Relaxed structures from a DFT study of interstitial H near the interface of SiO2 on Si(110)

They can include metastable forms and reference structures, such as a clean host or a free molecule. Learned potentials proposed many of the starting structures, and made any amorphous part.

A periodic cell (H7O73Si152, charge +1), relaxed in r2SCAN:
232
Lattice="10.8886 0 0 0 11.5491 0 -0.1241 0.8352 31.0585" pbc="T T T"
Si 1.525 4.106 0.517
Si 1.483 0.307 0.595
Si 7.935 2.19 0.615
Si 2.892 2.194 0.744
Si 2.872 6.051 0.669
Si 7.959 6.087 0.707
Si 1.43 7.894 0.674
Si 2.719 9.867 0.693
Si 6.663 0.217 0.789
Si 8.094 9.916 0.799
Si 6.666 4.143 0.869
Si 6.69 8.048 0.878
Si 9.511 2.208 2.421
Si 0.043 4.118 2.427
Si 0.018 0.304 2.488
Si 9.538 6.043 2.477
Si 0.004 7.965 2.559
Si 9.552 9.915 2.62
Si 5.365 0.249 2.724
Si 4.061 6.048 2.694
Si 3.994 9.891 2.68
Si 4.042 2.193 2.768
Si 5.372 4.117 2.782
Si 5.374 7.997 2.78
Si 8.185 2.198 4.439
Si 1.295 0.284 4.505
Si 1.295 4.125 4.47
Si 8.184 6.042 4.466
Si 1.306 7.971 4.537
Si 6.817 0.273 4.559
Si 2.643 2.202 4.612
Si 6.83 4.119 4.587
Si 2.653 6.047 4.559
Si 6.829 7.974 4.598
Si 2.643 9.905 4.575
Si 8.181 9.903 4.551
Si 9.498 2.197 6.412
Si 10.852 4.124 6.421
Si 9.499 6.05 6.431
Si 5.429 0.278 6.47
Si 10.854 0.276 6.452
Si 4.061 2.203 6.49
Si 5.434 4.123 6.486
Si 4.061 6.043 6.458
Si 5.426 7.971 6.492
Si 10.855 7.971 6.472
Si 4.059 9.901 6.468
Si 9.505 9.899 6.488
Si 1.344 0.274 8.375
Si 6.775 0.274 8.399
Si 2.702 2.2 8.405
Si 8.136 2.199 8.351
Si 1.338 4.123 8.352
Si 6.779 4.123 8.409
Si 2.705 6.046 8.384
Si 8.134 6.051 8.362
Si 1.347 7.971 8.389
Si 6.772 7.973 8.421
Si 2.707 9.898 8.402
Si 8.132 9.897 8.4
Si 4.056 2.198 10.329
Si 9.505 2.195 10.275
Si -0.028 4.126 10.278
Si 5.418 4.123 10.329
Si 4.059 6.048 10.315
Si 9.504 6.053 10.281
Si -0.015 7.973 10.318
Si 4.057 9.897 10.341
Si 9.51 9.894 10.31
Si -0.022 11.82 10.301
Si 5.416 11.822 10.324
Si 5.418 7.974 10.35
Si 2.68 2.196 12.238
Si 8.143 2.193 12.203
Si 1.33 4.129 12.21
Si 6.789 4.124 12.241
Si 2.697 6.051 12.232
Si 8.146 6.053 12.209
Si 8.158 9.895 12.237
Si 1.33 11.815 12.239
Si 6.789 11.81 12.236
Si 1.336 7.976 12.261
Si 6.786 7.982 12.276
Si 2.699 9.899 12.274
Si 4.07 2.181 14.133
Si 9.518 2.189 14.111
Si -0.027 4.121 14.134
Si 4.083 6.066 14.137
Si 9.501 6.058 14.129
Si 5.412 4.111 14.156
Si -0.021 7.975 14.198
Si 5.417 7.993 14.211
Si 4.039 9.903 14.227
Si 9.499 9.89 14.175
Si -0.022 11.814 14.171
Si 5.421 11.82 14.155
Si 8.206 2.197 16.047
Si 1.459 4.104 15.966
Si 2.717 6.063 16.036
Si 8.075 6.05 15.997
Si 2.771 2.161 16.076
Si 6.784 4.093 16.064
Si 8.079 9.904 16.06
Si 1.324 11.846 16.115
Si 6.779 11.85 16.075
Si 1.305 7.966 16.163
Si 6.708 7.986 16.192
Si 2.673 9.897 16.184
Si 9.504 5.94 17.819
Si 9.631 2.331 17.95
Si 0.174 4.192 17.867
Si 4.117 2.177 18.025
Si 5.452 4.106 18.016
Si 4.031 5.982 17.974
Si 10.688 7.963 18.016
Si 9.419 9.958 17.961
Si 5.452 11.79 18.023
Si -0.052 11.821 18.05
Si 5.291 7.933 18.157
Si 3.987 9.964 18.177
O 8.594 5.523 19.143
H 3.209 2.192 19.213
O 8.605 2.768 19.177
O 0.997 4.337 19.309
O 3.097 5.947 19.331
O 6.368 4.133 19.399
O 8.535 10.077 19.36
O 0.851 11.602 19.417
O 6.424 11.699 19.358
O 6.118 7.661 19.587
O 3.111 10.252 19.565
Si 7.951 4.151 19.719
Si 1.905 5.329 20.218
Si 0.277 7.913 20.303
Si 7.438 10.834 20.263
Si 1.752 10.649 20.367
O 1.04 6.562 20.811
O 1.024 9.271 20.809
H 9.837 7.914 20.95
Si 6.124 8.171 21.11
O 6.68 9.689 21.129
O 8.252 4.166 21.288
O 8.108 11.864 21.318
O 2.509 4.503 21.462
O 4.638 8.2 21.774
O 1.943 11.454 21.754
O 6.987 7.19 22.105
O 3.127 2.095 22.393
O 4.972 3.982 22.375
Si 3.374 3.69 22.525
Si 8.725 4.597 22.742
Si 7.724 0.828 22.799
O 6.641 2.016 22.793
Si 2.106 0.977 22.949
O 9.192 6.156 22.879
O 9.976 3.715 23.23
Si 8.094 7.273 23.291
O 0.735 1.693 23.444
Si 6.098 3.405 23.4
Si 4.46 8.323 23.375
O 8.429 8.86 23.466
O 9.063 1.259 23.574
O 7.384 4.368 23.649
O 7.038 11.177 23.611
O 3.216 9.262 23.747
H 0.377 9.654 23.874
Si 10.23 2.293 23.959
O 4.171 6.848 24
O 5.829 8.92 24.027
O 2.951 4.064 24.057
Si 7.23 9.71 24.199
O 2.681 11.744 24.252
O 0.796 9.874 24.708
Si 2.378 10.226 24.741
O 5.346 3.235 24.838
O 7.817 6.873 24.893
Si 3.903 3.782 25.345
Si 3.658 6.677 25.528
O 10.135 2.562 25.568
O 2.052 6.926 25.61
O 7.59 9.878 25.774
O 10.322 7.166 25.91
Si 8.881 6.466 26.021
O 4.049 5.216 26.104
O 9.054 4.898 26.199
O 3.23 2.673 26.295
O 2.825 9.993 26.286
H 6.77 12.254 26.337
O 4.388 7.841 26.374
Si 0.864 6.999 26.681
Si 9.467 3.416 26.757
Si 6.768 10.864 26.784
O 5.273 10.315 26.904
Si 4.061 9.282 27.044
O 8.114 2.783 27.39
O 8.3 7.177 27.523
O 1.357 1.263 27.576
O 0.873 5.681 27.588
Si 2.635 2.243 27.72
O 1.048 8.219 27.71
H 8.794 8.032 27.772
O 10.46 3.549 28.025
O 7.452 10.727 28.251
O 9.834 11.927 28.309
O 9.659 9.292 28.431
O 2.163 3.581 28.511
O 7.378 5 28.514
O 3.747 1.462 28.604
Si 0.796 4.435 28.598
O 3.867 8.929 28.616
Si 7.42 3.387 28.726
Si 0.51 12.076 28.735
O 5.893 2.908 28.824
O 5.917 7.19 28.82
Si 7.379 6.543 28.86
Si 0.37 9.107 28.851
O 1.066 10.558 28.89
Si 8.917 10.713 28.872
Si 4.753 8.028 29.63
Si 4.803 2.064 29.67
O 8.275 3.025 30.058
O 0.565 4.902 30.126
O 8.287 6.949 30.12
O 0.616 1.276 30.163
O 0.435 8.48 30.326
O 3.773 7.01 30.412
O 5.577 0.906 30.487
O 8.891 10.755 30.473
O 5.543 9.002 30.635
H 3.53 10.707 30.601
O 4.005 3.023 30.694
H 5.647 5.063 30.737

A periodic cell (H7O73Si152, charge +1), relaxed in r2SCAN:
232
Lattice="10.8886 0 0 0 11.5491 0 -0.1241 0.8352 31.0585" pbc="T T T"
Si 1.455 4.086 0.504
Si 1.507 0.319 0.556
Si 1.417 7.894 0.611
Si 2.876 2.229 0.733
Si 2.83 6.011 0.681
Si 8.023 6.103 0.654
Si 2.721 9.859 0.654
Si 8.054 10.012 0.738
Si 6.728 8.051 0.776
Si 6.55 0.237 0.876
Si 6.706 4.169 0.853
Si 7.835 2.162 1.072
Si 0.051 0.269 2.483
Si 0.043 4.141 2.455
Si 9.536 6.053 2.479
Si 0.018 7.966 2.532
Si 9.585 2.197 2.583
Si 9.536 9.912 2.567
Si 4.058 6.06 2.686
Si 5.406 8.007 2.712
Si 3.97 9.868 2.663
Si 5.277 0.265 2.801
Si 4.008 2.228 2.769
Si 5.388 4.116 2.791
Si 1.308 0.274 4.51
Si 8.156 2.196 4.531
Si 1.301 4.145 4.49
Si 8.186 6.058 4.466
Si 1.299 7.972 4.529
Si 8.184 9.901 4.523
Si 6.802 0.263 4.579
Si 2.629 2.215 4.625
Si 6.83 4.139 4.606
Si 2.674 6.056 4.573
Si 6.817 7.981 4.573
Si 2.649 9.891 4.581
Si 10.852 4.141 6.435
Si 9.493 6.061 6.436
Si -0.026 0.272 6.458
Si 5.424 0.276 6.492
Si 4.061 2.208 6.494
Si 9.516 2.2 6.464
Si 5.43 4.131 6.502
Si 4.064 6.056 6.477
Si 5.434 7.979 6.487
Si 10.858 7.974 6.472
Si 4.059 9.899 6.476
Si 9.503 9.902 6.473
Si 1.35 0.277 8.384
Si 6.78 0.277 8.412
Si 2.704 2.207 8.41
Si 8.137 2.204 8.384
Si 1.343 4.133 8.362
Si 6.782 4.131 8.42
Si 2.708 6.056 8.399
Si 8.135 6.06 8.369
Si 1.346 7.978 8.394
Si 6.776 7.981 8.422
Si 2.71 9.901 8.411
Si 8.14 9.902 8.397
Si -0.015 0.276 10.313
Si 5.42 0.279 10.334
Si 4.06 2.205 10.334
Si 9.514 2.203 10.299
Si -0.021 4.135 10.289
Si 5.421 4.13 10.34
Si 4.065 6.058 10.326
Si 9.508 6.061 10.285
Si -0.011 7.98 10.325
Si 4.062 9.903 10.348
Si 9.515 9.901 10.312
Si 5.425 7.983 10.356
Si 2.686 2.205 12.244
Si 8.149 2.202 12.222
Si 1.339 4.14 12.217
Si 2.706 6.062 12.244
Si 8.151 6.063 12.212
Si 8.165 9.904 12.24
Si 6.796 11.819 12.242
Si 6.795 4.133 12.25
Si 1.343 7.985 12.266
Si 6.792 7.993 12.285
Si 2.705 9.907 12.282
Si 1.337 11.823 12.251
Si 4.078 2.191 14.138
Si 9.528 2.201 14.128
Si -0.019 4.133 14.139
Si 4.094 6.078 14.149
Si 9.51 6.07 14.127
Si 5.42 4.121 14.165
Si -0.012 7.986 14.203
Si 5.428 8.005 14.227
Si 4.047 9.913 14.234
Si 9.507 9.9 14.178
Si -0.014 11.824 14.186
Si 5.428 11.83 14.157
Si 1.469 4.118 15.967
Si 2.728 6.077 16.045
Si 8.084 6.063 15.99
Si 2.777 2.175 16.08
Si 8.215 2.208 16.063
Si 6.794 4.105 16.072
Si 8.093 9.916 16.065
Si 1.331 11.859 16.132
Si 6.79 11.861 16.07
Si 1.316 7.979 16.168
Si 6.72 7.998 16.213
Si 2.683 9.911 16.19
Si 9.516 5.957 17.806
Si 0.18 4.202 17.866
Si 4.125 2.194 18.026
Si 9.639 2.345 17.97
Si 5.461 4.122 18.026
Si 4.04 5.997 17.987
Si 10.702 7.973 18.019
Si 9.437 9.971 17.967
Si 5.463 11.81 18.013
Si -0.035 11.835 18.08
Si 5.298 7.948 18.187
Si 4.004 9.979 18.178
O 8.582 5.554 19.113
H 3.218 2.203 19.214
O 8.622 2.803 19.193
O 1.008 4.342 19.3
O 3.099 5.958 19.337
O 6.455 11.739 19.329
O 6.377 4.147 19.405
O 8.537 10.082 19.351
O 0.871 11.613 19.443
O 6.082 7.688 19.636
O 3.133 10.269 19.562
Si 7.96 4.188 19.727
Si 1.911 5.328 20.223
Si 7.453 10.869 20.25
Si 0.288 7.915 20.311
Si 1.78 10.65 20.383
O 1.038 6.555 20.813
O 1.055 9.265 20.796
H 9.845 7.933 20.948
O 6.672 9.749 21.115
Si 6.114 8.234 21.153
O 8.273 4.246 21.285
O 8.138 11.905 21.284
O 2.514 4.487 21.452
O 4.644 8.292 21.843
O 1.997 11.428 21.778
O 6.996 7.277 22.142
O 3.174 2.081 22.372
O 4.983 4.009 22.361
Si 3.393 3.681 22.512
O 6.67 2.06 22.749
Si 7.744 0.863 22.767
Si 8.745 4.659 22.75
O 9.194 6.221 22.893
Si 2.148 0.976 22.952
O 9.997 3.747 23.191
Si 8.097 7.337 23.341
O 0.762 1.704 23.376
Si 6.12 3.437 23.379
Si 4.465 8.38 23.45
O 9.088 1.287 23.535
O 7.398 4.401 23.638
O 8.424 8.928 23.553
O 7.037 11.217 23.561
O 3.215 9.306 23.841
Si 10.266 2.317 23.903
O 2.953 4.034 24.044
O 4.136 6.882 24.006
O 5.823 8.994 24.12
H 0.377 9.737 24.285
Si 7.229 9.801 24.269
O 2.706 11.793 24.293
O 5.366 3.251 24.815
O 7.78 6.904 24.897
Si 2.483 10.297 24.891
O 0.914 9.936 25.055
Si 3.917 3.775 25.328
O 10.21 2.558 25.515
Si 3.619 6.673 25.532
O 2.019 6.935 25.662
O 7.569 10.11 25.829
O 10.26 7.229 25.945
O 9.135 4.905 25.998
O 4.021 5.206 26.086
Si 8.821 6.479 26.059
H 5.997 12.102 26.092
O 3.288 2.658 26.298
O 4.412 7.798 26.366
O 3.12 10.118 26.382
Si 9.453 3.453 26.62
Si 0.799 7.057 26.709
Si 6.618 10.994 26.827
O 8.001 2.857 27.086
Si 4.159 9.165 27.181
O 5.52 9.973 27.406
O 1.387 1.235 27.516
O 8.16 6.909 27.488
O 0.785 5.74 27.636
Si 2.614 2.258 27.693
O 1.019 8.28 27.727
H 9.091 8.625 27.943
O 10.344 3.58 27.978
O 7.358 11.587 28.132
O 9.856 12.257 28.232
O 2.072 3.596 28.438
O 9.548 9.315 28.436
Si 7.36 3.201 28.535
Si 0.699 4.442 28.564
O 3.671 1.487 28.659
O 5.775 2.961 28.682
O 3.79 8.621 28.67
Si 0.5 12.126 28.691
Si 7.472 6.365 28.848
Si 0.216 9.145 28.824
O 7.618 4.751 28.885
O 5.929 6.868 28.925
O 0.924 10.594 28.892
Si 8.504 12.157 29.084
Si 4.75 2.158 29.647
O 8.094 2.151 29.577
Si 4.785 7.792 29.644
O 0.654 1.328 30.134
O 0.487 4.833 30.129
O 8.349 6.913 30.107
O 0.363 8.527 30.322
O 8.735 11.256 30.407
O 5.543 1.058 30.535
O 3.837 6.825 30.529
O 5.564 8.88 30.556
H 3.565 10.696 30.587
O 3.968 3.142 30.664
H 5.663 4.905 30.761

A periodic cell (H7O73Si152, net moment 1 μB), relaxed in r2SCAN:
232
Lattice="10.8886 0 0 0 11.5491 0 -0.1241 0.8352 31.0585" pbc="T T T"
Si 1.525 4.098 0.534
Si 1.509 0.319 0.619
Si 7.928 2.158 0.624
Si 7.961 6.082 0.638
Si 2.867 6.048 0.68
Si 1.438 7.9 0.671
Si 2.728 9.869 0.705
Si 6.63 0.208 0.833
Si 2.913 2.203 0.769
Si 6.674 4.132 0.846
Si 8.067 9.922 0.811
Si 6.685 8.033 0.859
Si 9.505 2.199 2.431
Si 0.031 4.114 2.433
Si 9.521 6.039 2.448
Si 0.015 0.297 2.493
Si -0.003 7.957 2.551
Si 9.544 9.907 2.621
Si 4.07 6.04 2.699
Si 3.995 9.883 2.694
Si 5.348 0.249 2.764
Si 4.056 2.208 2.791
Si 5.404 4.12 2.782
Si 5.382 7.992 2.777
Si 8.186 2.193 4.448
Si 1.295 0.28 4.506
Si 1.288 4.124 4.473
Si 8.191 6.04 4.457
Si 1.299 7.962 4.531
Si 6.819 0.268 4.576
Si 2.638 2.204 4.617
Si 6.838 4.119 4.597
Si 2.654 6.041 4.557
Si 6.83 7.968 4.598
Si 2.637 9.895 4.58
Si 8.183 9.898 4.557
Si 9.499 2.193 6.417
Si 10.85 4.123 6.425
Si 9.497 6.047 6.428
Si 5.425 0.273 6.478
Si 10.856 0.272 6.455
Si 4.058 2.2 6.493
Si 5.434 4.12 6.489
Si 4.058 6.04 6.459
Si 5.426 7.966 6.49
Si 10.856 7.965 6.472
Si 4.056 9.895 6.47
Si 9.507 9.894 6.491
Si 1.344 0.269 8.377
Si 6.773 0.27 8.403
Si 2.701 2.197 8.408
Si 8.135 2.195 8.352
Si 1.337 4.12 8.354
Si 6.777 4.12 8.411
Si 2.705 6.042 8.386
Si 8.132 6.048 8.359
Si 1.346 7.966 8.389
Si 6.77 7.969 8.421
Si 2.707 9.893 8.404
Si 8.132 9.893 8.402
Si 4.054 2.194 10.332
Si 9.503 2.192 10.274
Si -0.029 4.122 10.279
Si 5.417 4.12 10.332
Si 4.058 6.045 10.316
Si 9.501 6.049 10.279
Si -0.017 7.968 10.317
Si 4.056 9.892 10.342
Si 9.508 9.89 10.312
Si -0.023 11.816 10.302
Si 5.415 11.817 10.326
Si 5.418 7.97 10.351
Si 2.678 2.193 12.239
Si 8.141 2.189 12.2
Si 1.328 4.126 12.209
Si 6.786 4.12 12.243
Si 2.696 6.047 12.232
Si 8.145 6.049 12.208
Si 8.157 9.89 12.239
Si 1.328 11.81 12.239
Si 6.787 11.806 12.236
Si 1.334 7.971 12.26
Si 6.784 7.978 12.277
Si 2.697 9.894 12.273
Si 4.067 2.177 14.133
Si 9.518 2.186 14.103
Si -0.028 4.117 14.132
Si 4.081 6.062 14.139
Si 9.498 6.054 14.128
Si 5.41 4.107 14.159
Si -0.022 7.97 14.198
Si 5.415 7.988 14.211
Si 4.036 9.898 14.226
Si 9.497 9.885 14.176
Si -0.024 11.809 14.17
Si 5.418 11.816 14.152
Si 8.207 2.194 16.035
Si 1.456 4.099 15.965
Si 8.072 6.045 15.996
Si 2.714 6.059 16.036
Si 2.768 2.158 16.076
Si 6.781 4.088 16.067
Si 8.077 9.899 16.061
Si 1.321 11.841 16.113
Si 6.781 11.848 16.065
Si 1.299 7.961 16.165
Si 6.704 7.982 16.193
Si 2.67 9.891 16.181
Si 9.499 5.932 17.819
Si 9.63 2.322 17.938
Si 0.17 4.185 17.866
Si 4.116 2.174 18.023
Si 5.451 4.103 18.024
Si 4.026 5.979 17.976
Si 10.68 7.955 18.017
Si 9.415 9.954 17.966
Si -0.052 11.813 18.049
Si 5.455 11.79 18.009
Si 5.286 7.93 18.159
Si 3.991 9.966 18.168
O 8.582 2.755 19.143
O 8.586 5.51 19.136
H 3.21 2.18 19.211
O 0.996 4.328 19.304
O 3.085 5.945 19.325
O 6.429 11.703 19.338
O 6.364 4.128 19.408
O 8.53 10.079 19.36
O 0.858 11.6 19.407
O 6.104 7.659 19.585
O 3.129 10.276 19.554
Si 7.951 4.135 19.721
Si 1.898 5.324 20.22
Si 0.278 7.916 20.305
Si 7.428 10.837 20.263
Si 1.766 10.654 20.363
O 1.026 6.554 20.802
O 1.058 9.26 20.769
H 9.839 7.941 20.948
Si 6.113 8.168 21.114
O 6.652 9.695 21.108
O 8.291 4.12 21.275
O 8.088 11.876 21.31
O 2.503 4.503 21.46
O 1.961 11.461 21.738
O 4.627 8.188 21.775
O 6.991 7.192 22.085
O 3.111 2.096 22.382
O 4.961 3.982 22.366
Si 3.365 3.686 22.527
Si 8.742 4.595 22.731
Si 7.706 0.829 22.8
O 6.606 2.004 22.796
O 9.198 6.157 22.804
Si 2.093 0.974 22.947
O 9.991 3.724 23.239
Si 8.107 7.264 23.276
O 0.72 1.686 23.429
Si 6.092 3.411 23.391
Si 4.449 8.318 23.382
O 8.423 8.858 23.444
O 9.039 1.29 23.558
O 7.386 4.364 23.61
O 7.036 11.161 23.593
O 3.214 9.268 23.75
Si 10.225 2.294 23.967
O 4.124 6.848 24.002
O 5.824 8.911 24.013
O 2.941 4.056 24.057
Si 7.23 9.697 24.198
O 2.687 11.762 24.252
H 0.378 9.172 24.596
O 0.793 10.037 24.571
Si 2.387 10.245 24.741
O 5.348 3.273 24.835
O 7.829 6.843 24.838
Si 3.898 3.796 25.349
Si 3.616 6.694 25.537
O 10.14 2.544 25.574
O 2.012 6.963 25.634
O 7.571 9.876 25.768
H 9.896 11.274 25.818
O 10.294 7.166 25.911
O 9.084 4.888 26.129
O 4.002 5.229 26.108
Si 8.815 6.481 26.076
O 3.257 2.676 26.303
O 2.85 9.999 26.28
H 6.714 12.242 26.268
O 4.382 7.844 26.364
Si 9.47 3.441 26.743
Si 0.812 7.033 26.714
Si 6.772 10.875 26.782
O 5.29 10.296 26.964
Si 4.069 9.273 27.061
O 8.13 2.799 27.402
O 8.139 7.042 27.429
O 1.364 1.301 27.579
Si 2.645 2.27 27.73
O 0.883 5.745 27.66
O 1.022 8.295 27.687
O 10.476 3.579 28.008
O 7.477 10.855 28.238
O 9.856 12.031 28.38
O 2.179 3.62 28.503
O 9.692 9.42 28.494
O 3.736 1.471 28.626
Si 0.799 4.457 28.608
O 3.852 8.891 28.623
O 7.372 4.951 28.706
O 5.926 2.832 28.847
Si 7.448 3.352 28.767
Si 7.414 6.55 28.78
Si 0.539 12.12 28.759
O 5.905 7.141 28.859
Si 0.364 9.175 28.853
O 1.114 10.611 28.922
Si 8.93 10.795 28.891
Si 4.755 7.991 29.628
Si 4.804 2.047 29.692
O 8.298 2.91 30.088
O 8.292 6.982 30.087
O 0.681 1.333 30.183
O 0.563 4.872 30.154
O 0.478 8.502 30.316
O 3.759 6.991 30.428
O 5.529 0.883 30.548
O 8.85 10.86 30.499
O 5.51 8.992 30.646
H 3.544 10.705 30.62
O 4.01 3.028 30.706
H 5.589 5.029 30.775

A periodic cell (H7O73Si152, net moment 1 μB), relaxed in r2SCAN:
232
Lattice="10.8886 0 0 0 11.5491 0 -0.1241 0.8352 31.0585" pbc="T T T"
Si 1.506 0.244 0.641
Si 7.897 2.121 0.613
Si 1.477 4.005 0.595
Si 7.857 6.03 0.646
Si 1.534 7.849 0.733
Si 8.058 9.851 0.749
Si 6.623 0.148 0.788
Si 2.897 2.136 0.792
Si 2.826 5.923 0.82
Si 6.609 8.002 0.841
Si 2.768 9.834 0.826
Si 6.612 4.067 0.868
Si 9.459 2.135 2.434
Si 9.469 5.986 2.421
Si 10.867 0.236 2.484
Si 10.861 4.049 2.454
Si 10.828 7.907 2.491
Si 9.49 9.854 2.599
Si 5.389 0.199 2.767
Si 4.046 2.128 2.804
Si 5.391 4.035 2.825
Si 4.09 5.963 2.764
Si 5.369 7.939 2.796
Si 4.026 9.851 2.78
Si 1.265 0.234 4.502
Si 8.182 2.141 4.472
Si 1.268 4.075 4.473
Si 8.177 5.993 4.458
Si 1.275 7.918 4.482
Si 6.822 0.226 4.598
Si 2.615 2.148 4.621
Si 6.842 4.065 4.619
Si 2.625 5.995 4.577
Si 6.827 7.922 4.606
Si 8.171 9.85 4.561
Si 2.608 9.854 4.61
Si 9.503 2.163 6.43
Si 10.85 4.089 6.434
Si 9.497 6.016 6.419
Si 10.854 7.932 6.449
Si 5.413 0.245 6.486
Si 10.85 0.237 6.463
Si 4.049 2.176 6.492
Si 5.423 4.095 6.497
Si 4.048 6.019 6.466
Si 5.416 7.94 6.496
Si 4.045 9.87 6.487
Si 9.506 9.862 6.488
Si 1.351 0.258 8.374
Si 6.775 0.26 8.401
Si 2.7 2.185 8.41
Si 8.131 2.183 8.357
Si 1.343 4.112 8.353
Si 6.779 4.112 8.408
Si 2.704 6.031 8.393
Si 8.131 6.036 8.351
Si 1.35 7.958 8.371
Si 6.774 7.962 8.416
Si 2.706 9.88 8.42
Si 8.132 9.881 8.399
Si 4.066 2.199 10.324
Si 9.512 2.198 10.269
Si -0.023 4.126 10.275
Si 5.425 4.122 10.329
Si 4.07 6.051 10.31
Si 9.51 6.056 10.265
Si -0.01 7.973 10.302
Si 4.069 9.896 10.343
Si 9.519 9.897 10.299
Si -0.015 11.821 10.298
Si 5.425 11.82 10.326
Si 5.429 7.973 10.35
Si 2.692 2.211 12.231
Si 8.155 2.206 12.197
Si 1.343 4.146 12.197
Si 6.803 4.139 12.232
Si 2.708 6.065 12.223
Si 8.158 6.066 12.195
Si 1.348 7.991 12.24
Si 8.171 9.907 12.226
Si 1.344 11.831 12.229
Si 6.804 11.825 12.229
Si 6.801 7.998 12.269
Si 2.709 9.911 12.27
Si 4.086 2.207 14.122
Si 9.535 2.216 14.101
Si -0.01 4.145 14.121
Si 5.427 4.137 14.146
Si 4.101 6.093 14.121
Si 9.519 6.083 14.108
Si 5.436 11.846 14.147
Si -0.005 8 14.179
Si 5.433 8.019 14.205
Si 4.056 9.93 14.219
Si 9.516 9.916 14.16
Si -0.006 11.839 14.161
Si 8.22 2.23 16.034
Si 1.478 4.134 15.95
Si 2.736 6.094 16.016
Si 8.091 6.082 15.974
Si 8.094 9.937 16.042
Si 2.789 2.191 16.067
Si 6.798 4.128 16.053
Si 1.327 7.999 16.141
Si 1.338 11.877 16.105
Si 6.794 11.883 16.064
Si 6.727 8.019 16.188
Si 2.692 9.93 16.175
Si 0.189 4.221 17.846
Si 9.521 5.972 17.789
Si 9.643 2.366 17.933
Si 9.43 9.988 17.941
Si 4.136 2.215 18.014
Si 5.468 4.146 18.008
Si 4.043 6.022 17.954
Si 10.701 7.995 17.983
Si 5.473 11.827 18.016
Si -0.044 11.855 18.035
Si 5.304 7.969 18.152
Si 4.003 10.003 18.167
O 8.606 5.566 19.115
H 3.231 2.228 19.205
O 8.621 2.808 19.165
O 1.012 4.367 19.293
O 3.094 6.007 19.304
O 8.534 10.085 19.339
O 6.385 4.175 19.395
O 0.861 11.642 19.406
O 6.447 11.741 19.354
O 6.094 7.688 19.606
O 3.125 10.294 19.559
Si 7.971 4.195 19.701
Si 1.908 5.379 20.188
Si 7.452 10.855 20.247
Si 0.268 7.947 20.27
Si 1.755 10.676 20.346
O 1.027 6.596 20.787
O 1.029 9.296 20.774
H 9.828 7.957 20.917
Si 6.109 8.217 21.12
O 6.675 9.73 21.122
O 8.291 4.222 21.266
O 8.147 11.86 21.312
O 2.529 4.578 21.441
O 4.625 8.271 21.796
O 1.927 11.463 21.751
O 6.958 7.249 22.135
O 3.108 2.133 22.268
O 4.987 4.003 22.331
Si 3.388 3.716 22.463
O 6.668 2.041 22.72
Si 8.744 4.652 22.727
Si 7.746 0.847 22.778
Si 2.112 1.03 22.894
O 9.184 6.218 22.864
O 9.991 3.76 23.218
Si 6.122 3.42 23.343
Si 8.074 7.312 23.319
O 0.749 1.728 23.433
Si 4.421 8.373 23.391
O 8.373 8.909 23.524
O 9.078 1.296 23.554
O 7.392 4.391 23.61
O 7.033 11.225 23.614
O 3.162 9.3 23.764
Si 10.24 2.337 23.949
O 2.966 4.024 24.011
O 4.103 6.892 23.989
O 5.752 8.998 24.101
H 0.38 9.8 24.191
Si 7.178 9.77 24.247
O 2.772 11.847 24.192
O 5.373 3.215 24.779
Si 2.483 10.366 24.768
O 7.765 6.876 24.874
O 0.908 10.056 24.951
Si 3.928 3.743 25.292
Si 3.52 6.6 25.469
O 1.9 6.723 25.518
O 10.139 2.593 25.555
O 7.493 9.966 25.825
O 4.037 5.182 26.04
O 10.212 7.187 26.018
Si 8.739 6.489 26.108
O 9 4.901 26.152
O 3.289 2.643 26.265
O 3.156 10.218 26.259
O 4.153 7.747 26.424
H 6.106 12.037 26.432
Si 9.456 3.457 26.739
Si 0.796 7.025 26.664
Si 6.661 10.787 26.956
Si 4.059 9.187 27.085
O 8.148 2.762 27.407
O 1.255 8.377 27.43
O 1.354 1.346 27.537
O 8.01 7.067 27.454
O 5.46 9.81 27.469
Si 2.642 2.302 27.693
O 0.856 5.887 27.794
O 10.48 3.652 27.974
H 8.985 8.484 28.122
O 7.557 11.038 28.261
O 10.059 11.733 28.333
O 2.185 3.685 28.411
O 9.559 9.22 28.365
O 3.693 1.47 28.607
Si 0.8 4.502 28.616
O 7.214 4.907 28.597
Si 7.411 3.313 28.748
O 3.46 8.785 28.678
Si 0.699 12.007 28.715
O 5.914 2.737 28.839
Si 7.228 6.49 28.761
O 5.695 7.086 28.798
Si 1.666 9.048 28.811
O 1.56 10.628 28.777
Si 8.997 10.642 28.867
Si 4.763 2.006 29.697
Si 4.612 7.87 29.704
O 8.289 2.963 30.071
O 8.098 6.933 30.054
O 1.046 8.439 30.139
O 0.746 1.173 30.161
O 0.567 4.81 30.18
O 5.453 0.821 30.546
O 3.627 6.878 30.466
O 8.919 10.694 30.477
O 5.383 8.925 30.617
O 3.968 3.002 30.689
H 3.559 10.651 30.717
H 5.533 4.969 30.787
